Relaxed structures from a DFT study of the reaction SiH3(g) + Cl* → SiH3Cl(g) (abstraction by a radical) at a surface Si atom on Cl-covered Si(001)-2×1

They can include metastable forms and reference structures, such as a clean host or a free molecule. Learned potentials proposed many of the starting structures, and made any amorphous part.

A slab (Cl16H35Si113, net moment 1 μB), relaxed in r2SCAN+rVV10 with the first 64 atoms held:
164
Lattice="15.3748 0 0 0 15.3748 0 0 0 27.5" pbc="T T F"
H 1.922 0.789 6
H 5.766 0.789 6
H 9.609 0.789 6
H 13.453 0.789 6
H 1.922 3.055 6
H 5.766 3.055 6
H 9.609 3.055 6
H 13.453 3.055 6
H 1.922 4.633 6
H 5.766 4.633 6
H 9.609 4.633 6
H 13.453 4.633 6
H 1.922 6.899 6
H 5.766 6.899 6
H 9.609 6.899 6
H 13.453 6.899 6
H 1.922 8.476 6
H 5.766 8.476 6
H 9.609 8.476 6
H 13.453 8.476 6
H 1.922 10.742 6
H 5.766 10.742 6
H 9.609 10.742 6
H 13.453 10.742 6
H 1.922 12.32 6
H 5.766 12.32 6
H 9.609 12.32 6
H 13.453 12.32 6
H 1.922 14.586 6
H 5.766 14.586 6
H 9.609 14.586 6
H 13.453 14.586 6
Si 1.922 1.922 6.968
Si 5.766 1.922 6.968
Si 9.609 1.922 6.968
Si 13.453 1.922 6.968
Si 1.922 5.766 6.968
Si 5.766 5.766 6.968
Si 9.609 5.766 6.968
Si 13.453 5.766 6.968
Si 1.922 9.609 6.968
Si 5.766 9.609 6.968
Si 9.609 9.609 6.968
Si 13.453 9.609 6.968
Si 1.922 13.453 6.968
Si 5.766 13.453 6.968
Si 9.609 13.453 6.968
Si 13.453 13.453 6.968
Si 0 1.922 8.327
Si 3.844 1.922 8.327
Si 7.687 1.922 8.327
Si 11.531 1.922 8.327
Si 0 5.766 8.327
Si 3.844 5.766 8.327
Si 7.687 5.766 8.327
Si 11.531 5.766 8.327
Si 0 9.609 8.327
Si 3.844 9.609 8.327
Si 7.687 9.609 8.327
Si 11.531 9.609 8.327
Si 0 13.453 8.327
Si 3.844 13.453 8.327
Si 7.687 13.453 8.327
Si 11.531 13.453 8.327
Si 3.874 0 9.684
Si 7.657 0 9.684
Si 11.56 0 9.684
Si 15.343 0 9.684
Si 3.875 3.844 9.684
Si 7.66 3.843 9.684
Si 11.565 3.842 9.682
Si 15.344 3.844 9.684
Si 3.873 7.687 9.684
Si 7.658 7.687 9.684
Si 11.558 7.687 9.686
Si 15.341 7.687 9.685
Si 3.875 11.531 9.685
Si 7.659 11.532 9.683
Si 11.564 11.532 9.682
Si 15.344 11.531 9.684
Si 1.921 0 10.964
Si 9.608 -0.001 10.966
Si 1.921 3.844 10.964
Si 9.614 3.842 10.961
Si 1.92 7.687 10.963
Si 9.606 7.687 10.97
Si 1.921 11.531 10.964
Si 9.612 11.534 10.96
Si 5.765 -0.001 11.118
Si 13.451 0 11.12
Si 5.768 3.843 11.118
Si 13.453 3.845 11.12
Si 5.765 7.688 11.117
Si 13.45 7.687 11.121
Si 5.768 11.532 11.119
Si 13.454 11.53 11.119
Si 1.921 1.922 12.286
Si 9.608 1.923 12.285
Si 1.919 5.766 12.286
Si 9.606 5.762 12.289
Si 1.919 9.609 12.286
Si 9.604 9.614 12.285
Si 1.921 13.453 12.286
Si 9.607 13.452 12.288
Si 5.764 1.921 12.515
Si 13.451 1.923 12.517
Si 5.766 5.766 12.513
Si 13.449 5.766 12.521
Si 5.767 9.609 12.514
Si 13.451 9.609 12.519
Si 5.765 13.453 12.517
Si 13.451 13.453 12.516
Si 0.091 1.922 13.767
Si 3.75 1.922 13.768
Si 7.778 1.92 13.766
Si 11.435 1.923 13.769
Si 0.092 5.768 13.771
Si 3.751 5.764 13.762
Si 7.777 5.772 13.765
Si 11.433 5.766 13.772
Si 0.092 9.607 13.771
Si 3.751 9.611 13.761
Si 7.778 9.604 13.768
Si 11.432 9.613 13.764
Si 0.092 13.453 13.767
Si 3.75 13.453 13.767
Si 7.778 13.45 13.771
Si 11.436 13.452 13.768
Si 0.711 0 14.98
Si 3.131 0 14.98
Si 8.399 -0.001 14.981
Si 10.818 0 14.98
Si 0.711 3.844 14.98
Si 3.13 3.845 14.979
Si 8.389 3.847 14.973
Si 10.809 3.844 14.983
Si 0.723 7.687 14.986
Si 3.144 7.688 14.975
Si 8.412 7.686 14.95
Si 10.807 7.693 14.976
Si 0.712 11.531 14.981
Si 3.131 11.53 14.979
Si 8.395 11.525 14.981
Si 10.814 11.532 14.981
Cl 0.009 -0.001 16.916
Cl 3.834 0 16.916
Cl 7.697 0.001 16.917
Cl 11.521 0.001 16.916
Cl 0.006 3.842 16.915
Cl 3.827 3.847 16.917
Cl 11.511 3.839 16.922
Cl 7.656 3.857 16.905
Cl 0.036 7.686 16.928
Cl 3.891 7.688 16.895
Cl 11.582 7.72 16.892
Cl 0.01 11.532 16.917
Cl 3.836 11.529 16.914
Cl 7.697 11.491 16.92
Cl 11.516 11.535 16.917
Cl 7.453 7.808 18.23
H 9.586 5.862 18.425
Si 8.698 6.595 19.346
H 7.847 5.663 20.114
H 9.478 7.462 20.253

A slab (Cl16H35Si113, net moment 1 μB), relaxed in r2SCAN+rVV10 with the first 64 atoms held:
164
Lattice="15.3748 0 0 0 15.3748 0 0 0 27.5" pbc="T T F"
H 1.922 0.789 6
H 5.766 0.789 6
H 9.609 0.789 6
H 13.453 0.789 6
H 1.922 3.055 6
H 5.766 3.055 6
H 9.609 3.055 6
H 13.453 3.055 6
H 1.922 4.633 6
H 5.766 4.633 6
H 9.609 4.633 6
H 13.453 4.633 6
H 1.922 6.899 6
H 5.766 6.899 6
H 9.609 6.899 6
H 13.453 6.899 6
H 1.922 8.476 6
H 5.766 8.476 6
H 9.609 8.476 6
H 13.453 8.476 6
H 1.922 10.742 6
H 5.766 10.742 6
H 9.609 10.742 6
H 13.453 10.742 6
H 1.922 12.32 6
H 5.766 12.32 6
H 9.609 12.32 6
H 13.453 12.32 6
H 1.922 14.586 6
H 5.766 14.586 6
H 9.609 14.586 6
H 13.453 14.586 6
Si 1.922 1.922 6.968
Si 5.766 1.922 6.968
Si 9.609 1.922 6.968
Si 13.453 1.922 6.968
Si 1.922 5.766 6.968
Si 5.766 5.766 6.968
Si 9.609 5.766 6.968
Si 13.453 5.766 6.968
Si 1.922 9.609 6.968
Si 5.766 9.609 6.968
Si 9.609 9.609 6.968
Si 13.453 9.609 6.968
Si 1.922 13.453 6.968
Si 5.766 13.453 6.968
Si 9.609 13.453 6.968
Si 13.453 13.453 6.968
Si 0 1.922 8.327
Si 3.844 1.922 8.327
Si 7.687 1.922 8.327
Si 11.531 1.922 8.327
Si 0 5.766 8.327
Si 3.844 5.766 8.327
Si 7.687 5.766 8.327
Si 11.531 5.766 8.327
Si 0 9.609 8.327
Si 3.844 9.609 8.327
Si 7.687 9.609 8.327
Si 11.531 9.609 8.327
Si 0 13.453 8.327
Si 3.844 13.453 8.327
Si 7.687 13.453 8.327
Si 11.531 13.453 8.327
Si 3.875 0 9.685
Si 7.657 0 9.685
Si 11.56 0 9.686
Si 15.343 0 9.684
Si 3.875 3.844 9.684
Si 7.659 3.843 9.683
Si 11.564 3.843 9.683
Si 15.344 3.843 9.684
Si 3.874 7.687 9.684
Si 7.657 7.687 9.684
Si 11.558 7.687 9.685
Si 15.342 7.687 9.684
Si 3.875 11.531 9.684
Si 7.659 11.532 9.683
Si 11.564 11.532 9.683
Si 15.344 11.531 9.684
Si 1.921 0 10.964
Si 9.607 0 10.969
Si 1.922 3.843 10.963
Si 9.612 3.84 10.961
Si 1.92 7.687 10.963
Si 9.607 7.687 10.968
Si 1.922 11.532 10.963
Si 9.612 11.535 10.961
Si 5.766 0 11.12
Si 13.452 0 11.12
Si 5.768 3.842 11.119
Si 13.454 3.844 11.12
Si 5.765 7.687 11.117
Si 13.451 7.687 11.12
Si 5.768 11.532 11.119
Si 13.454 11.531 11.12
Si 1.921 1.922 12.286
Si 9.607 1.923 12.29
Si 1.919 5.765 12.285
Si 9.606 5.762 12.285
Si 1.919 9.609 12.285
Si 9.607 9.613 12.284
Si 1.921 13.453 12.286
Si 9.607 13.452 12.29
Si 5.766 1.922 12.518
Si 13.452 1.922 12.517
Si 5.766 5.766 12.513
Si 13.451 5.766 12.518
Si 5.766 9.609 12.512
Si 13.451 9.609 12.518
Si 5.766 13.453 12.518
Si 13.452 13.452 12.517
Si 0.092 1.922 13.768
Si 3.751 1.922 13.767
Si 7.778 1.923 13.775
Si 11.437 1.922 13.771
Si 0.093 5.767 13.77
Si 3.751 5.764 13.761
Si 7.777 5.768 13.766
Si 11.434 5.763 13.766
Si 0.092 9.608 13.77
Si 3.751 9.611 13.761
Si 7.778 9.606 13.765
Si 11.434 9.612 13.765
Si 0.092 13.453 13.768
Si 3.75 13.453 13.767
Si 7.778 13.451 13.775
Si 11.437 13.452 13.77
Si 8.411 7.687 14.944
Si 0.712 0 14.981
Si 3.131 0 14.98
Si 8.4 -0.001 14.984
Si 10.819 0 14.982
Si 0.713 3.844 14.98
Si 3.132 3.845 14.979
Si 8.396 3.85 14.982
Si 10.815 3.844 14.982
Si 0.721 7.687 14.985
Si 3.141 7.688 14.972
Si 10.805 7.688 14.969
Si 0.713 11.531 14.981
Si 3.132 11.53 14.979
Si 8.396 11.524 14.982
Si 10.815 11.531 14.982
Cl 0.009 -0.001 16.916
Cl 3.834 0.001 16.916
Cl 7.699 -0.002 16.921
Cl 11.522 0.001 16.918
Cl 0.009 3.842 16.916
Cl 3.837 3.849 16.914
Cl 7.703 3.889 16.924
Cl 11.512 3.852 16.921
Cl 0.032 7.687 16.926
Cl 3.882 7.689 16.895
Cl 11.565 7.691 16.892
Cl 0.01 11.531 16.916
Cl 3.837 11.528 16.914
Cl 7.701 11.477 16.922
Cl 11.515 11.527 16.92
Cl 7.3 7.639 18.207
H 9.588 6.162 19.178
H 9.709 8.576 19.498
Si 8.844 7.381 19.554
H 8.24 7.235 20.894

A slab (Cl16H35Si113, net moment 1 μB), relaxed in r2SCAN+rVV10 with the first 64 atoms held:
164
Lattice="15.3748 0 0 0 15.3748 0 0 0 27.5" pbc="T T F"
H 1.922 0.789 6
H 5.766 0.789 6
H 9.609 0.789 6
H 13.453 0.789 6
H 1.922 3.055 6
H 5.766 3.055 6
H 9.609 3.055 6
H 13.453 3.055 6
H 1.922 4.633 6
H 5.766 4.633 6
H 9.609 4.633 6
H 13.453 4.633 6
H 1.922 6.899 6
H 5.766 6.899 6
H 9.609 6.899 6
H 13.453 6.899 6
H 1.922 8.476 6
H 5.766 8.476 6
H 9.609 8.476 6
H 13.453 8.476 6
H 1.922 10.742 6
H 5.766 10.742 6
H 9.609 10.742 6
H 13.453 10.742 6
H 1.922 12.32 6
H 5.766 12.32 6
H 9.609 12.32 6
H 13.453 12.32 6
H 1.922 14.586 6
H 5.766 14.586 6
H 9.609 14.586 6
H 13.453 14.586 6
Si 1.922 1.922 6.968
Si 5.766 1.922 6.968
Si 9.609 1.922 6.968
Si 13.453 1.922 6.968
Si 1.922 5.766 6.968
Si 5.766 5.766 6.968
Si 9.609 5.766 6.968
Si 13.453 5.766 6.968
Si 1.922 9.609 6.968
Si 5.766 9.609 6.968
Si 9.609 9.609 6.968
Si 13.453 9.609 6.968
Si 1.922 13.453 6.968
Si 5.766 13.453 6.968
Si 9.609 13.453 6.968
Si 13.453 13.453 6.968
Si 0 1.922 8.327
Si 3.844 1.922 8.327
Si 7.687 1.922 8.327
Si 11.531 1.922 8.327
Si 0 5.766 8.327
Si 3.844 5.766 8.327
Si 7.687 5.766 8.327
Si 11.531 5.766 8.327
Si 0 9.609 8.327
Si 3.844 9.609 8.327
Si 7.687 9.609 8.327
Si 11.531 9.609 8.327
Si 0 13.453 8.327
Si 3.844 13.453 8.327
Si 7.687 13.453 8.327
Si 11.531 13.453 8.327
Si 3.874 0 9.684
Si 7.657 0 9.684
Si 11.561 0 9.685
Si 15.343 0 9.684
Si 3.875 3.844 9.684
Si 7.659 3.843 9.684
Si 11.564 3.843 9.682
Si 15.343 3.844 9.684
Si 3.874 7.687 9.684
Si 7.658 7.687 9.684
Si 11.557 7.687 9.687
Si 15.341 7.687 9.684
Si 3.875 11.531 9.684
Si 7.659 11.532 9.684
Si 11.564 11.532 9.682
Si 15.344 11.531 9.684
Si 1.921 0 10.964
Si 9.608 0 10.966
Si 1.921 3.843 10.963
Si 9.612 3.842 10.962
Si 1.92 7.687 10.963
Si 9.606 7.687 10.971
Si 1.921 11.531 10.963
Si 9.612 11.533 10.962
Si 5.766 0.001 11.119
Si 13.452 0 11.119
Si 5.768 3.843 11.119
Si 13.453 3.845 11.12
Si 5.765 7.687 11.118
Si 13.45 7.687 11.121
Si 5.767 11.532 11.118
Si 13.453 11.53 11.12
Si 1.921 1.922 12.287
Si 9.608 1.923 12.286
Si 1.918 5.765 12.285
Si 9.606 5.762 12.288
Si 1.919 9.609 12.286
Si 9.605 9.612 12.289
Si 1.921 13.453 12.286
Si 9.608 13.453 12.286
Si 5.767 1.922 12.517
Si 13.452 1.922 12.516
Si 5.767 5.766 12.514
Si 13.448 5.766 12.52
Si 5.766 9.609 12.513
Si 13.448 9.609 12.519
Si 5.766 13.453 12.516
Si 13.452 13.453 12.516
Si 0.092 1.922 13.767
Si 3.751 1.922 13.767
Si 7.78 1.924 13.771
Si 11.437 1.923 13.767
Si 0.091 5.766 13.769
Si 3.75 5.764 13.76
Si 7.777 5.77 13.77
Si 11.432 5.767 13.77
Si 0.091 9.608 13.769
Si 3.751 9.61 13.763
Si 7.775 9.604 13.768
Si 11.433 9.607 13.771
Si 0.092 13.453 13.767
Si 3.751 13.454 13.766
Si 7.78 13.454 13.769
Si 11.437 13.453 13.767
Si 0.711 0 14.98
Si 3.131 0 14.98
Si 8.401 0.001 14.981
Si 10.819 0.001 14.979
Si 0.713 3.844 14.981
Si 3.132 3.845 14.979
Si 8.398 3.849 14.982
Si 10.818 3.843 14.98
Si 0.716 7.687 14.983
Si 3.136 7.686 14.972
Si 8.408 7.689 14.951
Si 10.803 7.687 14.984
Si 0.711 11.531 14.98
Si 3.13 11.531 14.977
Si 8.399 11.527 14.973
Si 10.818 11.531 14.98
Cl 0.009 -0.001 16.916
Cl 3.833 0 16.916
Cl 7.698 -0.001 16.917
Cl 11.524 0 16.915
Cl 0.012 3.842 16.917
Cl 3.839 3.849 16.913
Cl 11.526 3.837 16.914
Cl 7.704 3.875 16.922
Cl 0.026 7.687 16.923
Cl 3.868 7.68 16.899
Cl 11.552 7.686 16.906
Cl 0.011 11.532 16.916
Cl 3.836 11.529 16.913
Cl 7.702 11.502 16.918
Cl 11.515 11.535 16.918
Cl 7.54 7.37 18.306
H 5.764 9.621 18.68
Si 6.764 8.882 19.475
H 7.871 9.77 19.885
H 6.135 8.254 20.654

A slab (Cl15H32Si112, net moment 1 μB), relaxed in r2SCAN+rVV10 with the first 64 atoms held:
159
Lattice="15.3748 0 0 0 15.3748 0 0 0 27.5" pbc="T T F"
H 1.922 0.789 6
H 5.766 0.789 6
H 9.609 0.789 6
H 13.453 0.789 6
H 1.922 3.055 6
H 5.766 3.055 6
H 9.609 3.055 6
H 13.453 3.055 6
H 1.922 4.633 6
H 5.766 4.633 6
H 9.609 4.633 6
H 13.453 4.633 6
H 1.922 6.899 6
H 5.766 6.899 6
H 9.609 6.899 6
H 13.453 6.899 6
H 1.922 8.476 6
H 5.766 8.476 6
H 9.609 8.476 6
H 13.453 8.476 6
H 1.922 10.742 6
H 5.766 10.742 6
H 9.609 10.742 6
H 13.453 10.742 6
H 1.922 12.32 6
H 5.766 12.32 6
H 9.609 12.32 6
H 13.453 12.32 6
H 1.922 14.586 6
H 5.766 14.586 6
H 9.609 14.586 6
H 13.453 14.586 6
Si 1.922 1.922 6.968
Si 5.766 1.922 6.968
Si 9.609 1.922 6.968
Si 13.453 1.922 6.968
Si 1.922 5.766 6.968
Si 5.766 5.766 6.968
Si 9.609 5.766 6.968
Si 13.453 5.766 6.968
Si 1.922 9.609 6.968
Si 5.766 9.609 6.968
Si 9.609 9.609 6.968
Si 13.453 9.609 6.968
Si 1.922 13.453 6.968
Si 5.766 13.453 6.968
Si 9.609 13.453 6.968
Si 13.453 13.453 6.968
Si 0 1.922 8.327
Si 3.844 1.922 8.327
Si 7.687 1.922 8.327
Si 11.531 1.922 8.327
Si 0 5.766 8.327
Si 3.844 5.766 8.327
Si 7.687 5.766 8.327
Si 11.531 5.766 8.327
Si 0 9.609 8.327
Si 3.844 9.609 8.327
Si 7.687 9.609 8.327
Si 11.531 9.609 8.327
Si 0 13.453 8.327
Si 3.844 13.453 8.327
Si 7.687 13.453 8.327
Si 11.531 13.453 8.327
Si 3.874 0 9.684
Si 7.657 0 9.684
Si 11.56 0 9.685
Si 15.343 0 9.684
Si 3.875 3.844 9.684
Si 7.659 3.843 9.683
Si 11.564 3.843 9.683
Si 15.344 3.844 9.684
Si 3.873 7.687 9.684
Si 7.657 7.687 9.684
Si 11.56 7.687 9.685
Si 15.342 7.687 9.684
Si 3.875 11.531 9.684
Si 7.659 11.532 9.683
Si 11.564 11.532 9.683
Si 15.344 11.531 9.684
Si 1.921 0 10.963
Si 9.608 0 10.966
Si 1.921 3.844 10.963
Si 9.611 3.841 10.962
Si 1.921 7.687 10.963
Si 9.607 7.687 10.968
Si 1.921 11.532 10.964
Si 9.611 11.534 10.962
Si 5.766 0 11.119
Si 13.452 0 11.119
Si 5.768 3.842 11.118
Si 13.454 3.845 11.12
Si 5.765 7.687 11.117
Si 13.451 7.687 11.12
Si 5.768 11.533 11.118
Si 13.454 11.53 11.12
Si 1.921 1.922 12.286
Si 9.607 1.922 12.289
Si 1.919 5.766 12.286
Si 9.609 5.764 12.286
Si 1.919 9.609 12.285
Si 9.609 9.611 12.286
Si 1.921 13.453 12.286
Si 9.607 13.453 12.288
Si 5.766 1.921 12.517
Si 13.452 1.922 12.516
Si 5.766 5.766 12.513
Si 13.451 5.766 12.519
Si 5.766 9.609 12.513
Si 13.452 9.608 12.519
Si 5.766 13.453 12.517
Si 13.452 13.453 12.516
Si 0.092 1.922 13.767
Si 3.75 1.921 13.766
Si 7.778 1.922 13.772
Si 11.437 1.922 13.768
Si 0.093 5.767 13.771
Si 3.751 5.763 13.762
Si 7.777 5.767 13.766
Si 11.435 5.765 13.769
Si 0.093 9.607 13.77
Si 3.751 9.612 13.762
Si 7.777 9.607 13.766
Si 11.435 9.61 13.769
Si 0.092 13.453 13.768
Si 3.75 13.453 13.767
Si 7.778 13.453 13.772
Si 11.437 13.453 13.767
Si 8.414 7.687 14.946
Si 0.712 0 14.981
Si 3.131 0 14.98
Si 8.4 0 14.983
Si 10.819 0 14.981
Si 0.711 3.843 14.98
Si 3.13 3.844 14.979
Si 8.398 3.847 14.979
Si 10.817 3.843 14.981
Si 0.722 7.687 14.986
Si 3.142 7.687 14.973
Si 10.813 7.687 14.982
Si 0.711 11.531 14.981
Si 3.131 11.531 14.979
Si 8.398 11.527 14.979
Si 10.817 11.532 14.981
Cl 0.009 0 16.916
Cl 3.836 0.001 16.915
Cl 7.7 -0.001 16.919
Cl 11.524 0 16.915
Cl 0.009 3.842 16.916
Cl 3.833 3.844 16.914
Cl 11.518 3.842 16.917
Cl 7.698 3.886 16.918
Cl 0.034 7.687 16.926
Cl 3.885 7.688 16.896
Cl 11.566 7.688 16.902
Cl 0.01 11.531 16.916
Cl 3.833 11.531 16.915
Cl 7.698 11.488 16.918
Cl 11.519 11.534 16.916
